Relaxed crystal structures

BiCuS2 (P-3m1), relaxed in r2SCAN:
{"group": "P-3m1", "cell": {"a": 3.947, "c": 13.157}, "sites": [["Bi", "2c", 0, 0, 0.2688], ["Cu", "2d", "2/3", "1/3", 0.0619], ["S", "2d", "1/3", "2/3", 0.1177], ["S", "2d", "2/3", "1/3", 0.3797]]}

KCu5S4 (P-4m2), relaxed in r2SCAN:
{"group": "P-4m2", "cell": {"a": 3.822, "c": 23.658}, "sites": [["S", "1a", 0, 0, 0], ["Cu", "2g", 0, 0.5, 0.049], ["S", "2f", 0.5, 0.5, 0.1056], ["Cu", "2g", 0, 0.5, 0.1682], ["Cu", "2g", 0, 0.5, 0.8387], ["S", "2e", 0, 0, 0.2199], ["K", "2f", 0.5, 0.5, 0.3009], ["S", "2e", 0, 0, 0.3828], ["Cu", "2g", 0, 0.5, 0.4363], ["Cu", "2g", 0, 0.5, 0.5637], ["S", "1c", 0.5, 0.5, 0.5]]}

Cu3HgS3 (P-4m2), no spin, relaxed in r2SCAN:
{"group": "P-4m2", "cell": {"a": 3.906, "c": 16.821}, "sites": [["Cu", "2g", 0, 0.5, 0.0812], ["Cu", "2g", 0, 0.5, 0.2417], ["Cu", "2g", 0, 0.5, 0.9091], ["Hg", "2g", 0, 0.5, 0.5973], ["S", "1a", 0, 0, 0], ["S", "1c", 0.5, 0.5, 0.5], ["S", "2e", 0, 0, 0.306], ["S", "2f", 0.5, 0.5, 0.1596]]}

KCu5S4 (Amm2), no spin, relaxed in r2SCAN:
{"group": "Amm2", "cell": {"a": 25.126, "b": 5.319, "c": 5.371}, "sites": [["S", "2a", 0, 0, 0], ["Cu", "8f", 0.0612, 0.2501, 0.2499], ["S", "4c", 0.1126, 0, 0.5], ["K", "4c", 0.1908, 0, 0.0004], ["S", "4c", 0.2679, 0, 0.4984], ["Cu", "8f", 0.3222, 0.2461, 0.2435], ["S", "4c", 0.3756, 0, -0.0067], ["Cu", "4c", 0.4509, 0, 0.1864], ["S", "2b", 0.5, 0, 0.515]]}

Tl3Cu8S7 (Pmm2), relaxed in r2SCAN:
{"group": "Pmm2", "cell": {"a": 3.792, "b": 3.792, "c": 23.422}, "sites": [["S", "1a", 0, 0, 0], ["Cu", "1b", 0, 0.5, 0.0503], ["S", "1d", 0.5, 0.5, 0.1091], ["Cu", "1b", 0, 0.5, 0.1722], ["Cu", "1c", 0.5, 0, 0.1647], ["S", "1a", 0, 0, 0.2301], ["Tl", "1d", 0.5, 0.5, 0.2956], ["Tl", "1a", 0, 0, 0.4191], ["S", "1d", 0.5, 0.5, 0.4829], ["Cu", "1b", 0, 0.5, 0.5469], ["Cu", "1c", 0.5, 0, 0.5468], ["S", "1a", 0, 0, 0.6041], ["Tl", "1d", 0.5, 0.5, 0.6883], ["S", "1a", 0, 0, 0.7749], ["Cu", "1c", 0.5, 0, 0.828], ["Cu", "1b", 0, 0.5, 0.8348], ["S", "1d", 0.5, 0.5, 0.8918], ["Cu", "1c", 0.5, 0, 0.9501]]}

KCu5S4 (P-4m2), relaxed in PBEsol:
{"group": "P-4m2", "cell": {"a": 3.786, "c": 23.342}, "sites": [["S", "1a", 0, 0, 0], ["Cu", "2g", 0, 0.5, 0.0498], ["S", "2f", 0.5, 0.5, 0.1055], ["Cu", "2g", 0, 0.5, 0.168], ["Cu", "2g", 0, 0.5, 0.8375], ["S", "2e", 0, 0, 0.2209], ["K", "2f", 0.5, 0.5, 0.3011], ["S", "2e", 0, 0, 0.3822], ["Cu", "2g", 0, 0.5, 0.4364], ["Cu", "2g", 0, 0.5, 0.5636], ["S", "1c", 0.5, 0.5, 0.5]]}
